Relaxed surfaces of TaCu3Se4 (P-43m)

Miller indices refer to the conventional cell with roughly a = 5.6 Å. A slab's termination, or an adsorbate's site, needn't be the most stable one. Unless it was free, the lattice is the bulk crystal's, which may come from another functional.

A (100) slab (18 Cu, 24 Se and 6 Ta atoms), relaxed in r2SCAN:
48
Lattice="8.0133 0 0 0 8.0133 0 0 0 31.8989" pbc="T T F"
Cu 0 0 7.769
Se 0 2.022 8.902
Se 4.007 2 8.864
Se 0 5.991 8.902
Se 4.007 6.014 8.864
Ta 4.007 4.007 10.207
Cu 2.051 1.964 10.291
Cu 5.962 1.964 10.291
Cu 2.051 6.049 10.291
Cu 5.962 6.049 10.291
Ta 0 0 10.357
Se 2 0 11.74
Se 6.013 0 11.74
Se 2.019 4.007 11.654
Se 5.994 4.007 11.654
Cu 4.007 4.007 13.075
Cu 0 0 13.151
Se 4.007 2.011 14.519
Se 4.007 6.002 14.519
Se 0 1.992 14.56
Se 0 6.021 14.56
Cu 2.015 1.991 15.949
Cu 5.998 1.991 15.949
Ta 4.007 4.007 15.923
Cu 2.015 6.022 15.949
Cu 5.998 6.022 15.949
Ta 0 0 15.976
Se 2.014 4.007 17.339
Se 5.999 4.007 17.339
Se 1.995 0 17.38
Se 6.018 0 17.38
Cu 4.007 4.007 18.748
Cu 0 0 18.824
Se 0 1.987 20.245
Se 4.007 2.007 20.159
Se 0 6.026 20.245
Se 4.007 6.007 20.159
Ta 4.007 4.007 21.542
Cu 2.043 1.955 21.608
Cu 5.971 1.955 21.608
Cu 2.043 6.058 21.608
Cu 5.971 6.058 21.608
Ta 0 0 21.691
Se 2.007 0 23.035
Se 6.006 0 23.035
Se 1.985 4.007 22.997
Se 6.029 4.007 22.997
Cu 4.007 4.007 24.13

A (100) slab (9 Cu, 12 Se and 3 Ta atoms), relaxed in r2SCAN with the first 11 atoms held:
24
Lattice="5.6663 0 0 0 5.6663 0 0 0 30.4761" pbc="T T F"
Cu 0 0 11.694
Se 4.256 1.41 13.116
Se 1.41 4.256 13.116
Ta 0 0 14.527
Cu 2.833 0 14.527
Cu 0 2.833 14.527
Se 1.41 1.41 15.937
Se 4.256 4.256 15.937
Cu 0 0 17.36
Se 4.256 1.41 18.783
Se 1.41 4.256 18.783
Se 4.262 1.404 7.505
Se 1.404 4.262 7.505
Ta 0 0 8.86
Cu 2.833 0 8.872
Cu 0 2.833 8.872
Se 1.409 1.409 10.299
Se 4.258 4.258 10.299
Ta 0 0 20.167
Cu 2.833 0 20.204
Cu 0 2.833 20.204
Se 1.427 1.427 21.653
Se 4.239 4.239 21.653
Cu 0 0 22.789

A (110) slab (9 Cu, 12 Se and 3 Ta atoms), relaxed in r2SCAN:
24
Lattice="5.6663 0 0 0 8.0133 0 0 0 26.92" pbc="T T F"
Se 1.431 4.111 7.438
Cu 0.131 5.982 7.803
Se 4.241 2.035 9.419
Cu 2.822 4.022 9.443
Ta 5.655 3.979 9.436
Se 4.231 6.041 9.517
Cu 5.604 1.988 11.433
Se 1.397 3.967 11.437
Cu 0.023 5.976 11.47
Se 1.396 8.008 11.467
Se 4.234 1.977 13.46
Se 4.256 6 13.46
Cu 2.821 7.995 13.46
Ta 5.653 8.006 13.46
Cu 0.023 5.976 15.45
Cu 5.604 1.988 15.487
Se 1.397 3.967 15.483
Se 1.396 8.008 15.453
Se 4.231 6.041 17.403
Se 4.241 2.035 17.501
Cu 2.822 4.022 17.477
Ta 5.655 3.979 17.484
Cu 0.131 5.982 19.117
Se 1.431 4.111 19.482

A (310) slab (18 Cu, 24 Se and 6 Ta atoms), relaxed in r2SCAN with the first 24 atoms held:
48
Lattice="5.6663 0 0 0 17.9184 0 0 0 28.331" pbc="T T F"
Se 1.41 0.9 11.922
Se 1.41 9.851 11.937
Ta 0 14.335 11.93
Cu 2.833 14.335 11.93
Cu 0 2.688 12.826
Se 4.256 7.175 12.829
Cu 0 11.647 12.826
Se 4.256 16.119 12.822
Se 1.41 4.476 13.729
Ta 0 8.959 13.721
Cu 2.833 8.959 13.721
Se 1.41 13.443 13.714
Se 4.256 1.8 14.621
Cu 0 6.271 14.617
Se 4.256 10.743 14.613
Cu 0 15.231 14.617
Ta 0 3.584 15.513
Cu 2.833 3.584 15.513
Se 1.41 8.067 15.505
Se 1.41 17.019 15.521
Cu 0 0.896 16.409
Se 4.256 5.368 16.405
Cu 0 9.855 16.409
Se 4.256 14.343 16.413
Cu 0.136 0.854 7.757
Se 1.454 2.657 8.311
Se 4.25 17.87 9.232
Cu 0.009 13.521 9.49
Ta 0.009 1.827 10.145
Cu 2.838 1.773 10.13
Se 1.445 15.247 10.101
Se 4.256 3.541 11.017
Se 4.226 12.505 11.004
Cu 5.665 17.035 11.043
Cu 0.01 8.114 11.267
Se 1.396 2.697 17.251
Se 1.414 11.635 17.291
Ta 0.001 16.138 17.339
Cu 2.833 16.131 17.316
Se 4.239 8.918 18.131
Cu 0.013 13.436 18.201
Se 4.268 17.897 18.181
Cu 2.838 10.725 19.071
Ta 0 10.757 19.095
Se 1.402 15.231 19.07
Cu 0.166 8.239 19.689
Se 4.264 12.491 19.953
Se 1.445 9.78 20.835

A (311) slab (18 Cu, 24 Se and 6 Ta atoms), relaxed in r2SCAN with the first 20 atoms held:
48
Lattice="8.0133 0 0 4.0067 13.2886 0 0 0 25.1432" pbc="T T F"
Se 1.995 4.231 10.867
Se 6.019 4.231 10.867
Se 4.007 10.862 10.859
Se 8.013 10.878 10.852
Cu 4.007 0 11.288
Cu 2.003 6.644 11.288
Cu 6.01 6.644 11.288
Ta 8.013 4.832 12.143
Se 2.012 0.607 12.575
Se 6.001 0.607 12.575
Se 8.013 7.238 12.568
Se 4.007 7.254 12.56
Cu 2.003 3.02 12.997
Cu 6.01 3.02 12.997
Cu 4.007 9.664 12.997
Ta 4.007 1.208 13.851
Se 4.007 3.614 14.276
Se 8.013 3.629 14.269
Se 6.001 10.271 14.284
Se 10.025 10.271 14.284
Se 5.983 11.576 7.5
Se 10.044 11.576 7.5
Se 8.013 1.892 8.089
Cu 4.007 7.359 8.127
Cu 1.832 0.511 8.312
Cu 6.182 0.511 8.312
Ta 8.013 12.104 8.701
Se 6.036 7.872 9.147
Se 9.99 7.872 9.147
Se 4.007 1.227 9.181
Cu 5.992 10.32 9.565
Cu 10.035 10.32 9.565
Cu 8.013 3.345 9.85
Ta 4.007 8.48 10.457
Cu 8.013 6.051 14.717
Cu 5.97 12.701 14.7
Cu 10.057 12.701 14.7
Ta 4.007 10.862 15.6
Se 4.007 13.245 16.009
Se 8.013 13.258 16.011
Se 6.053 6.588 16.051
Se 9.974 6.588 16.051
Cu 4.007 2.285 16.197
Cu 6.008 9 16.391
Cu 10.019 9 16.391
Ta 8.013 7.228 17.237
Se 4.007 9.606 17.655
Se 8.013 9.551 17.693
